Relaxed structures: F-43m AlSb(110) on R-3m Sr2NBr(10-14)

4 cells of AlSb(110) on 3 of Sr2NBr(10-14), with [1-10] along [20-2-1]; the film is strained by −1.6% and −4.5% in the plane and +2.5% along its normal. The learned potential PET-MAD placed the film on the substrate, for up to three pairs of terminations. DFT then relaxed up to 6 Å on each side of the interface, with the rest of the substrate held and the rest of the film rigid, and the same atoms of each slab alone.

The interface (44 Al, 21 Br, 21 N, 44 Sb and 42 Sr atoms), relaxed in r2SCAN+rVV10:
172
Lattice="0 8.5768 0 -11.7692 0 0 0 0 57.6" pbc="T T F"
Br -7.851 2.003 7.144
Br -3.928 2.003 7.144
Br -0.005 2.003 7.144
Sr -9.806 4.688 7.168
Sr -5.883 4.688 7.168
Sr -1.96 4.688 7.168
N -7.849 6.227 7.578
N -3.926 6.227 7.578
N -0.003 6.227 7.578
Sr -9.811 8.01 7.614
Sr -5.888 8.01 7.614
Sr -1.965 8.01 7.614
Sr -7.85 6.427 10.05
Sr -3.927 6.427 10.05
Sr -0.004 6.427 10.05
Br -9.809 3.846 10.227
Br -5.886 3.846 10.227
Br -1.963 3.846 10.227
N -9.811 8.18 10.239
N -5.888 8.18 10.239
N -1.964 8.18 10.239
Sr -11.768 1.31 10.455
Sr -7.845 1.31 10.455
Sr -3.922 1.31 10.455
Sr -9.808 8.246 12.862
Sr -5.885 8.246 12.862
Sr -1.962 8.246 12.862
N -7.846 1.399 13.12
N -3.923 1.399 13.12
N 0 1.399 13.12
Br -7.846 5.688 13.12
Br -3.923 5.688 13.12
Br 0 5.688 13.12
Sr -9.808 3.128 13.378
Sr -5.885 3.128 13.378
Sr -1.962 3.128 13.378
Sr -7.846 1.464 15.747
Sr -3.923 1.464 15.747
Sr 0 1.464 15.747
N -9.808 3.193 16.005
N -5.885 3.193 16.005
N -1.962 3.193 16.005
Br -9.808 7.482 16.005
Br -5.885 7.482 16.005
Br -1.962 7.482 16.005
Sr -7.846 4.923 16.262
Sr -3.923 4.923 16.262
Sr 0 4.923 16.262
Sr -9.808 3.259 18.632
Sr -5.885 3.259 18.632
Sr -1.962 3.259 18.632
Br -7.846 0.7 18.89
Br -3.923 0.7 18.89
Br 0 0.7 18.89
N -7.846 4.988 18.89
N -3.923 4.988 18.89
N 0 4.988 18.89
Sr -9.808 6.717 19.147
Sr -5.885 6.717 19.147
Sr -1.962 6.717 19.147
Sr -7.831 5.065 21.54
Sr -3.923 5.076 21.52
Sr -0.018 5.065 21.577
Br -5.898 2.517 21.72
N -5.896 6.761 21.728
Br -9.839 2.496 21.756
Br -1.927 2.483 21.826
N -9.866 6.819 21.824
N -1.912 6.82 21.799
Sr -7.834 8.516 21.919
Sr -3.905 8.535 21.933
Sr -0.045 8.476 22.063
N -3.914 0.144 24.349
N -7.838 0.141 24.356
Sr -5.867 6.969 24.406
Br -3.963 4.344 24.516
Sr -9.666 6.874 24.457
Sr -2.12 6.906 24.566
Br -0.082 4.347 24.724
Br -7.761 4.369 24.712
Sr -5.868 1.71 24.777
Sr -9.616 1.824 24.766
N -0.107 0.069 25.117
Sr -2.192 1.771 25.058
Al -11.54 8.57 26.905
Sb -4.375 6.54 27.617
Sb -10.118 6.46 27.702
Sb -10.252 2.178 27.832
Sb -4.404 2.254 27.761
Al -11.53 4.376 28.274
Al -5.721 0.071 28.374
Al -5.687 4.434 28.447
Sb -1.412 0.048 29.729
Al -3.106 6.632 30.031
Al -3.037 2.087 30.086
Sb -1.688 4.38 30.071
Al -9.109 6.543 30.119
Sb -7.534 0.066 30.229
Al -9.08 2.184 30.161
Sb -7.594 4.374 30.215
Al -0.326 0.072 32.205
Sb -4.525 2.215 32.302
Al -0.232 4.372 32.323
Sb -4.526 6.507 32.296
Al -6.034 0.071 32.406
Sb -10.525 2.195 32.367
Al -6.052 4.364 32.372
Sb -10.516 6.539 32.356
Sb -7.528 0.075 34.566
Sb -1.643 0.075 34.566
Al -9.038 2.22 34.567
Al -3.154 2.22 34.567
Sb -7.528 4.363 34.566
Sb -1.643 4.363 34.566
Al -9.038 6.508 34.567
Al -3.154 6.508 34.567
Al -6.096 0.075 36.801
Al -0.211 0.075 36.801
Sb -10.47 2.219 36.8
Sb -4.586 2.219 36.8
Al -6.096 4.364 36.801
Al -0.211 4.364 36.801
Sb -10.47 6.507 36.8
Sb -4.586 6.507 36.8
Sb -7.528 0.075 39.034
Sb -1.643 0.075 39.034
Al -9.038 2.22 39.035
Al -3.154 2.22 39.035
Sb -7.528 4.363 39.034
Sb -1.643 4.363 39.034
Al -9.038 6.508 39.035
Al -3.154 6.508 39.035
Al -6.096 0.075 41.269
Al -0.211 0.075 41.269
Sb -10.47 2.219 41.269
Sb -4.586 2.219 41.269
Al -6.096 4.364 41.269
Al -0.211 4.364 41.269
Sb -10.47 6.507 41.269
Sb -4.586 6.507 41.269
Sb -7.528 0.075 43.503
Sb -1.643 0.075 43.503
Al -9.038 2.22 43.503
Al -3.154 2.22 43.503
Sb -7.528 4.363 43.503
Sb -1.643 4.363 43.503
Al -9.038 6.508 43.503
Al -3.154 6.508 43.503
Al -6.068 0.083 45.7
Al -0.184 0.083 45.7
Al -6.068 4.371 45.7
Al -0.184 4.371 45.7
Sb -10.434 2.227 45.766
Sb -4.55 2.227 45.766
Sb -10.434 6.515 45.766
Sb -4.55 6.515 45.766
Sb -7.531 0.089 47.902
Sb -1.646 0.089 47.902
Sb -7.531 4.378 47.902
Sb -1.646 4.378 47.902
Al -9.066 2.234 48.083
Al -3.182 2.234 48.083
Al -9.066 6.523 48.083
Al -3.182 6.523 48.083
Al -11.47 0.087 49.654
Al -5.585 0.087 49.654
Al -11.47 4.375 49.654
Al -5.585 4.375 49.654
Sb -10.23 2.231 50.493
Sb -4.345 2.231 50.493
Sb -10.23 6.519 50.493
Sb -4.345 6.519 50.493

The strained slab of F-43m AlSb(110) alone (44 Al and 44 Sb atoms), relaxed in r2SCAN+rVV10:
88
Lattice="0 8.5768 0 -11.7692 0 0 0 0 36" pbc="T T F"
Sb -10.223 2.225 6.519
Sb -4.338 2.225 6.519
Sb -10.223 6.513 6.519
Sb -4.338 6.514 6.519
Al -11.484 0.081 7.348
Al -5.6 0.081 7.348
Al -11.484 4.369 7.348
Al -5.6 4.37 7.348
Al -9.073 2.224 8.945
Al -3.188 2.224 8.945
Al -9.073 6.513 8.945
Al -3.188 6.513 8.945
Sb -7.535 0.08 9.115
Sb -1.651 0.08 9.115
Sb -7.535 4.369 9.115
Sb -1.651 4.369 9.115
Al -6.077 0.078 11.332
Al -0.192 0.078 11.332
Sb -10.436 2.222 11.261
Sb -4.551 2.222 11.261
Al -6.077 4.366 11.332
Al -0.192 4.366 11.332
Sb -10.436 6.51 11.261
Sb -4.551 6.51 11.261
Sb -7.529 0.072 13.531
Sb -1.644 0.072 13.531
Al -9.039 2.217 13.531
Al -3.154 2.217 13.531
Sb -7.529 4.361 13.531
Sb -1.644 4.361 13.531
Al -9.039 6.506 13.531
Al -3.154 6.506 13.531
Al -6.097 0.073 15.765
Al -0.212 0.073 15.765
Sb -10.471 2.216 15.765
Sb -4.586 2.216 15.765
Al -6.097 4.361 15.765
Al -0.212 4.361 15.765
Sb -10.471 6.505 15.765
Sb -4.586 6.505 15.765
Sb -7.529 0.072 17.999
Sb -1.644 0.072 17.999
Al -9.039 2.217 18
Al -3.154 2.217 18
Sb -7.529 4.361 17.999
Sb -1.644 4.361 17.999
Al -9.039 6.506 18
Al -3.154 6.506 18
Al -6.097 0.073 20.234
Al -0.212 0.073 20.234
Sb -10.471 2.216 20.233
Sb -4.586 2.216 20.233
Al -6.097 4.361 20.234
Al -0.212 4.361 20.234
Sb -10.471 6.505 20.233
Sb -4.586 6.505 20.233
Sb -7.529 0.072 22.468
Sb -1.644 0.072 22.468
Al -9.039 2.217 22.468
Al -3.154 2.217 22.468
Sb -7.529 4.361 22.468
Sb -1.644 4.361 22.468
Al -9.039 6.506 22.468
Al -3.154 6.506 22.468
Al -6.069 0.08 24.664
Al -0.184 0.08 24.664
Sb -10.435 2.224 24.731
Sb -4.55 2.224 24.731
Al -6.069 4.369 24.664
Al -0.184 4.369 24.664
Sb -10.435 6.513 24.731
Sb -4.55 6.513 24.731
Sb -7.531 0.087 26.867
Sb -1.647 0.087 26.867
Sb -7.531 4.375 26.867
Sb -1.647 4.375 26.867
Al -9.067 2.232 27.048
Al -3.182 2.232 27.048
Al -9.067 6.52 27.048
Al -3.182 6.52 27.048
Al -11.47 0.084 28.618
Al -5.586 0.084 28.618
Al -11.47 4.373 28.618
Al -5.586 4.373 28.618
Sb -10.23 2.228 29.458
Sb -4.346 2.228 29.458
Sb -10.23 6.517 29.458
Sb -4.346 6.517 29.458
